Relaxed structures from a DFT study of amorphous W36Si54N10; melt-quenched

They can include metastable forms, forms that only their symmetry keeps from distorting, and reference structures, such as a clean host or a free molecule. Many lattices were held, and may come from another functional. Learned potentials proposed many of the starting structures, and made any amorphous part.

A cell of the glass (14 N, 76 Si and 50 W atoms), relaxed in PBEsol with its volume free:
140
Lattice="12.5475 0 0 0 12.5475 0 0 0 12.5475" pbc="T T T"
N 9.258 2.632 0.039
W 5.783 1.508 0.092
Si 2.516 11.033 0.146
Si 2.285 8.446 0.168
Si 6.839 5.371 0.292
W 0.273 9.854 0.337
N 9.037 11.864 0.344
Si 7.67 10.746 0.458
W 10.294 0.907 0.621
N 9.377 7.303 0.55
Si 4.202 5.388 0.768
Si 5.449 11.684 0.927
Si 3.669 2.903 0.997
W 0.465 1.653 1.168
Si 0.06 5.526 1.21
Si 4.358 8.694 1.156
W 10.407 10.649 1.337
N 7.152 2.154 1.481
Si 8.565 3.313 1.51
W 8.32 8.652 1.608
W 3.396 0.464 1.785
W 8.653 5.829 1.841
W 11.078 7.494 1.792
Si 0.962 11.843 1.89
N 11.186 2 2.019
W 5.974 3.797 1.981
Si 2.738 7.042 2.137
W 2.092 4.534 2.155
W 5.849 6.884 2.203
Si 6.103 9.843 2.347
Si 12.529 9.335 2.664
Si 8.878 12.256 2.739
W 6.383 0.759 2.786
W 11.349 0.158 3.124
Si 10.881 5.273 3.058
Si 1.798 2.198 3.181
Si 3.103 11.042 3.248
Si 4.24 5.292 3.332
N 11.203 10.459 3.268
W 4.226 2.758 3.526
N 4.58 0.734 3.55
W 11.774 2.966 3.621
Si 9.523 9.49 3.585
W 4.026 8.83 3.656
Si 12.545 6.947 3.848
Si 8.559 1.663 3.907
W 8.847 4.083 3.875
Si 7.376 6.197 4.011
Si 7.358 11.264 4.217
W 7.131 8.815 4.271
Si 1.53 8.908 4.31
Si 6.566 3.006 4.368
Si 0.931 4.588 4.356
W 9.624 7.128 4.404
Si 0.99 11.584 4.424
W 2.472 6.527 4.661
W 3.034 0.576 4.814
Si 5.215 7.097 4.883
Si 0.459 1.28 4.992
Si 11.122 10.984 5.018
Si 4.597 10.832 5.315
Si 6.662 0.659 5.487
Si 10.17 2.563 5.492
Si 3.618 4.374 5.517
W 9.297 12.506 5.621
Si 11.525 8.031 5.674
W 11.375 5.146 5.761
Si 8.643 5.385 5.993
Si 2.915 9.437 6.154
W 9.428 9.486 6.154
W 4.939 2.448 6.422
W 0.403 10.008 6.378
Si 2.258 2.463 6.463
W 7.23 7.416 6.513
W 7.742 2.695 6.58
W 1.287 4.767 6.713
W 6.889 10.798 6.662
Si 2.104 11.83 6.759
Si 5.608 5.425 6.852
N 1.867 6.736 6.859
W 12.131 2.486 7.021
Si 11.813 12.394 6.966
Si 4.684 0.115 7.122
N 6.234 3.84 7.36
W 10.074 7.057 7.515
Si 0.359 7.544 7.487
N 3.741 8.561 7.461
Si 5.502 8.881 7.453
Si 9.664 1.403 7.621
W 9.742 4.014 7.69
Si 3.151 6.985 8.042
Si 9.094 11.477 7.954
N 6.204 12.259 8.042
N 4.375 5.778 8.086
Si 11.063 9.571 8.127
Si 8.02 5.865 8.345
Si 8.03 9.085 8.32
Si 11.901 5.123 8.446
Si 1.115 0.689 8.514
Si 7.216 1.101 8.528
Si 3.503 2.533 8.647
Si 1.294 9.888 8.71
Si 3.389 11.602 8.913
W 1.148 3.168 9.079
Si 11.044 2.501 9.287
W 7.075 3.62 9.264
W 5.973 10.621 9.301
Si 11.444 11.999 9.365
Si 5.074 5.335 9.624
W 3.615 9.148 9.582
W 11.688 7.453 9.696
Si 5.763 7.915 9.724
W 9.284 0.641 9.948
Si 9.191 7.447 9.933
Si 1.711 7.227 9.994
Si 5.308 1.749 10.127
Si 9.352 4.338 10.144
Si 12.021 9.859 10.434
W 1.287 11.652 10.493
Si 2.876 4.365 10.593
W 7.143 6.142 10.622
W 0.413 5.241 10.858
W 7.649 9.267 10.919
Si 0.59 1.503 11.039
Si 6.964 12.381 10.962
N 2.704 8.171 11.065
Si 9.505 11.046 11.158
W 4.233 12.005 11.241
W 3.022 1.853 11.384
Si 7.928 2.274 11.397
W 11.165 2.984 11.622
W 5.302 3.838 11.559
Si 5.189 9.724 11.59
W 10.208 5.934 11.871
W 10.337 8.761 11.915
Si 12.538 7.424 12.215
Si 12.201 12.189 12.373
Si 1.484 3.58 12.455
N 11.645 4.701 12.509
Si 6.482 7.735 12.487

A cell of the glass (14 N, 76 Si and 50 W atoms), relaxed in PBEsol with its volume free:
140
Lattice="12.5631 0 0 0 12.5631 0 0 0 12.5631" pbc="T T T"
Si 11.942 1.688 0.108
W 6.702 1.912 0.061
Si 8.082 4.084 0.149
W 8.644 6.575 0.315
N 8.101 0.418 0.379
W 4.04 7.816 0.448
Si 1.6 10.822 0.601
Si 11.737 10.996 0.635
W 2.328 4.972 0.814
Si 1.545 7.425 0.973
W 11.623 6.225 1.186
N 9.182 10.643 1.252
Si 6.448 7.721 1.408
W 10.47 8.912 1.378
Si 5.181 9.986 1.356
W 5.473 3.607 1.521
Si 3.149 2.418 1.592
Si 3.607 11.893 1.694
Si 9.058 0.731 1.819
Si 11.021 3.411 1.808
Si 7.187 5.284 1.967
Si 5.601 0.793 2.128
W 0.764 2.407 2.104
Si 0.295 9.027 2.15
Si 12.219 0.186 2.312
W 7.5 9.913 2.272
Si 4.163 5.979 2.354
Si 9.667 5.379 2.472
W 8.64 3.018 2.616
Si 3.114 8.908 2.619
Si 8.751 7.682 2.654
N 4.549 2.14 2.763
W 10.1 11.381 2.916
Si 1.077 4.818 2.952
N 0.051 6.29 3.007
W 1.586 10.975 3.088
N 10.739 9.298 3.411
N 6.843 5.861 3.545
Si 6.601 11.774 3.746
W 10.993 7.252 3.818
N 12.259 11.65 3.756
Si 9.87 1.038 4.043
Si 5.249 9.703 3.963
Si 7.422 1.474 4.102
W 6.856 7.812 4.148
Si 2.205 1.608 4.201
W 1.179 7.82 4.165
Si 12.514 2.226 4.445
Si 4.737 2.897 4.362
Si 3.365 12.08 4.442
W 5.269 5.308 4.607
W 3.951 7.548 4.616
Si 2.591 5.376 4.654
W 8.439 5.362 4.71
W 9.235 9.604 4.791
W 12.068 9.847 4.824
Si 9.778 3.27 4.898
N 6.214 2.216 5.19
Si 1.936 10.272 5.408
Si 0.116 5.993 5.536
W 8.428 12.062 5.499
W 0.675 12.427 5.541
N 2.464 8.609 5.664
Si 6.967 3.763 5.933
Si 6.973 9.681 5.899
W 2.99 3.201 6.125
Si 10.371 5.883 6.127
Si 8.389 7.46 6.134
W 5.234 11.516 6.063
W 10.997 1.42 6.245
Si 10.811 11.392 6.239
Si 5.739 7.295 6.384
Si 10.864 8.212 6.454
Si 0.352 3.51 6.581
Si 3.091 0.628 6.686
W 5.697 1.347 7.026
Si 2.199 5.454 7.033
W 0.85 8.057 6.956
Si 4.96 4.676 7.101
N 4.243 10.16 7.153
Si 8.363 1.481 7.271
W 9.085 3.809 7.276
W 3.633 8.274 7.291
W 8.966 9.51 7.546
N 4.562 2.975 7.66
Si 7.267 11.524 7.694
Si 1.477 11.617 7.747
W 12.15 5.639 7.945
W 1.136 1.699 8.101
W 11.981 9.945 8.064
W 5.945 9.541 8.243
W 9.621 12.165 8.246
Si 7.276 5.099 8.363
Si 10.868 2.203 8.555
Si 12.03 12.453 8.637
W 5.335 6.547 8.673
Si 7.662 7.728 8.753
W 3.709 11.221 8.827
N 6.512 1.303 8.943
Si 3.253 2.959 8.852
Si 1.897 9.367 8.934
W 2.371 6.743 9.085
Si 1.289 4.338 9.179
Si 10.229 4.681 9.222
Si 10.249 8.63 9.441
Si 0.066 7.705 9.478
Si 8.291 3.217 9.687
Si 7.841 0.431 9.826
Si 3.155 0.902 9.906
Si 3.971 4.914 10.021
W 8.173 10.545 10.125
W 4.117 8.581 10.2
Si 5.885 2.296 10.254
Si 8.491 6.203 10.346
Si 5.722 10.992 10.305
W 11.955 3.366 10.428
Si 0.596 1.061 10.541
Si 12.286 10.39 10.495
N 8.811 1.721 10.584
W 10.64 0.513 10.692
W 10.923 6.448 10.715
Si 1.925 11.405 10.654
W 6.543 4.611 10.855
Si 5.911 7.041 11.121
Si 2.603 6.522 11.434
W 1.701 8.947 11.412
Si 9.344 8.701 11.638
N 11.279 11.387 11.563
W 4.008 2.88 11.702
Si 0.366 5.277 11.744
W 6.626 9.23 11.897
W 3.908 10.654 11.935
Si 4.926 0.374 12.063
Si 1.367 3.042 12.115
Si 12.005 8.182 12.135
Si 10.44 4.564 12.275
W 2.409 0.707 12.378
Si 8.272 11.3 12.444
W 9.562 2.197 12.48
Si 4.742 5.372 12.54

A cell of the glass (14 N, 76 Si and 50 W atoms), relaxed in PBEsol with its volume free:
140
Lattice="12.5638 0 0 0 12.5638 0 0 0 12.5638" pbc="T T T"
W 6.202 2.853 0.033
Si 11.144 9.826 0.034
W 12.501 12.308 0.242
Si 3.896 7.242 0.284
W 6.716 10.121 0.347
Si 1.192 10.017 0.373
W 2.916 11.838 0.464
Si 2.057 3.707 0.626
Si 8.852 8.622 0.632
Si 6.818 0.325 0.664
N 9.605 4.461 0.714
W 5.898 5.635 0.718
Si 10.96 1.746 0.859
Si 8.518 3.104 1.292
Si 11.293 6.774 1.287
Si 1.215 7.29 1.341
W 8.696 6.215 1.519
Si 6.721 7.86 1.538
N 3.223 0.962 1.622
N 7.327 4.422 1.626
Si 9.157 0.389 1.734
Si 4.696 3.656 1.912
N 12.001 5.269 1.939
W 9.644 10.51 1.943
Si 4.848 10.96 1.918
W 2.974 5.701 2.025
Si 10.599 4.344 2.156
W 12.137 8.951 2.207
Si 0.591 1.307 2.3
Si 3.464 8.466 2.357
N 0.44 12.102 2.363
W 5.148 1.076 2.456
Si 1.923 11.091 2.653
W 2.624 2.594 2.799
Si 0.825 4.756 2.891
Si 5.086 6.733 2.887
Si 9.833 8.083 2.851
W 7.115 11.74 2.964
W 9.97 2.326 3.277
Si 11.654 11.31 3.274
W 5.647 9.143 3.434
Si 7.475 1.697 3.453
N 11.987 1.712 3.544
W 6.648 4.86 3.474
Si 1.537 8.802 3.638
Si 9.097 4.777 3.938
Si 8.11 9.636 3.872
Si 9.354 12.27 4.036
Si 3.914 4.706 4.132
W 7.861 7.186 4.099
Si 3.032 0.622 4.359
W 5.315 2.684 4.484
Si 5.124 11.84 4.506
W 0.007 3.293 4.786
W 3.213 7.263 4.785
Si 11.552 8.685 4.78
W 2.914 10.66 4.908
W 11.359 0.562 5.125
Si 5.627 6.602 5.189
Si 1.792 5.12 5.263
Si 10.986 5.149 5.321
Si 7.295 11.384 5.608
Si 0.684 11.589 5.572
Si 10.145 2.804 5.737
W 2.882 2.68 5.817
Si 4.675 9.126 5.777
Si 7.312 1.975 5.857
N 8.476 7.122 5.942
N 10.479 9.569 5.888
Si 6.955 4.377 5.986
Si 1.165 8.864 6.034
W 7.105 8.664 6.183
Si 4.982 1.114 6.527
Si 0.735 1.49 6.462
Si 12.012 6.977 6.46
W 4.209 4.802 6.691
Si 11.106 11.063 6.655
Si 0.239 4.514 6.996
Si 9.888 0.718 7.144
W 5.193 11.157 7.097
Si 2.786 11.764 7.118
W 9.214 5.823 7.259
W 1.869 6.599 7.278
W 4.823 7.295 7.446
Si 9.764 8.942 7.429
W 7.455 0.438 7.729
W 8.624 3.284 7.679
N 10.785 7.432 7.689
W 2.835 9.186 7.784
Si 7.719 10.457 7.838
N 6.665 7.513 7.975
Si 2.32 3.602 8.112
W 0.69 10.716 8.095
W 6.56 5.393 8.305
N 5.035 3.998 8.413
Si 6.222 2.631 8.497
W 1.973 1.002 8.592
N 3.245 7.328 8.673
Si 10.84 4.175 8.927
Si 8.113 7.589 8.942
W 9.991 11.109 8.946
Si 12.173 0.137 9.031
Si 0.098 2.597 9.012
Si 4.367 12.484 9.024
Si 0.702 8.239 9.061
W 0.619 5.345 9.291
W 3.636 5.391 9.314
Si 11.051 6.72 9.374
W 10.285 1.663 9.471
Si 4.184 10.027 9.679
W 8.882 5.386 9.835
Si 3.955 2.153 9.888
W 6.41 10.948 9.901
Si 8.279 0.075 10.029
Si 8.061 2.949 10.172
Si 2.193 11.41 10.155
Si 8.732 9.483 10.383
W 6.081 1.198 10.524
W 12.329 10.355 10.469
W 2.804 7.998 10.615
W 1.925 3.213 10.726
Si 5.194 6.831 10.827
N 6.902 9.348 10.908
Si 6.768 4.927 10.989
Si 10.723 12.371 11.118
Si 1.729 0.81 11.374
Si 12.168 2.084 11.378
N 1.255 9.117 11.397
W 10.203 3.754 11.527
W 7.546 7.445 11.474
W 12.438 7.547 11.527
Si 4.255 4.397 11.61
Si 12.409 4.75 11.681
Si 10.015 6.61 11.714
W 2.017 5.824 11.848
Si 5.046 11.876 11.825
W 8.768 1.396 12.004
Si 4.092 9.606 12.337
Si 8.775 11.419 12.38
W 3.831 1.908 12.523
